Relaxed point defects in La8Sc8SbAsBr2Se20 (P1)

Each is one defect in a periodic cell, named by the atoms that it adds and removes. Nearby atoms may have rearranged, and its site needn't be the most stable one. Unless it was free, the lattice is the bulk crystal's, which may come from another functional.

One Sc vacancy (As2Br4La16Sb2Sc15Se40, net moment 1 μB), relaxed in r2SCAN:
79
Lattice="-9.208 -0.0154 -10.2037 -19.4742 10.0322 -10.1921 -17.3116 10.0308 -30.6022" pbc="T T T"
Se -40.879 17.447 -45.419
Se -37.355 15.631 -43.313
La -39.691 17.483 -42.699
Se -34.351 14.495 -41.453
Sc -31.783 14.967 -40.783
Se -36.21 17.536 -40.118
La -28.988 12.647 -38.454
Se -32.73 15.531 -38.245
Br -26.327 10.667 -38.099
La -34.963 17.38 -37.377
Se -29.717 14.446 -36.223
Sc -22.074 9.972 -35.67
Sc -32.308 14.891 -35.654
Sc -27.143 15.036 -35.592
Se -24.609 9.312 -35.022
Se -26.74 12.541 -34.876
Se -34.898 15.479 -34.897
La -29.451 12.488 -33.571
La -24.086 12.558 -33.442
Se -21.635 10.454 -33.026
Se -31.848 14.391 -33.034
Sb -25.646 10.439 -31.469
Se -28.409 12.577 -30.789
Sc -23.006 9.876 -30.665
Sc -17.595 9.943 -30.538
Sc -27.807 15.064 -30.503
Br -20.196 9.361 -29.754
Se -22.412 12.378 -29.834
Se -30.366 15.693 -29.816
Se -32.438 12.447 -29.723
La -25.24 12.555 -28.823
La -29.816 12.577 -28.234
Se -23.547 9.236 -28.022
Br -27.369 10.535 -27.855
Se -27.336 14.475 -27.868
La -21.049 7.36 -27.465
Se -18.334 7.495 -26.138
Se -20.486 10.583 -26.038
Se -23.903 12.432 -26.041
Sc -23.131 9.923 -25.415
Sc -17.959 9.979 -25.203
Se -22.248 7.449 -24.771
Se -25.696 9.282 -24.77
Se -27.9 12.466 -24.657
La -25.167 12.575 -23.342
Se -18.972 5.462 -22.9
Se -22.624 10.616 -22.829
As -18.57 9.659 -22.638
La -16.465 7.342 -22.504
La -20.847 7.592 -21.957
Se -13.779 7.396 -21.185
Sb -26.379 10.523 -21.172
Se -15.922 4.303 -21.001
Sc -23.701 9.96 -20.427
Sc -13.368 4.922 -20.332
Se -18.022 7.375 -19.903
Br -21.146 9.453 -19.488
Se -24.708 9.387 -17.887
Se -14.344 5.499 -17.792
La -22.197 7.412 -17.423
La -16.7 7.356 -17.227
Se -19.486 7.462 -16.098
Se -11.342 4.405 -15.89
Se -21.61 10.537 -15.913
Sc -8.8 4.954 -15.176
Sc -13.929 4.995 -15.137
Sc -19.055 9.904 -15.098
Se -16.503 5.585 -14.539
La -11.214 2.324 -13.344
As -19.927 9.432 -12.651
Se -13.489 4.26 -12.61
La -17.433 7.432 -12.208
Se -14.624 7.46 -10.971
Se -10.315 2.412 -10.478
Sc -9.301 4.899 -10.066
Se -11.965 5.493 -9.355
La -6.53 2.518 -8.25
Se -8.906 4.313 -7.487
Se -5.426 2.469 -5.491
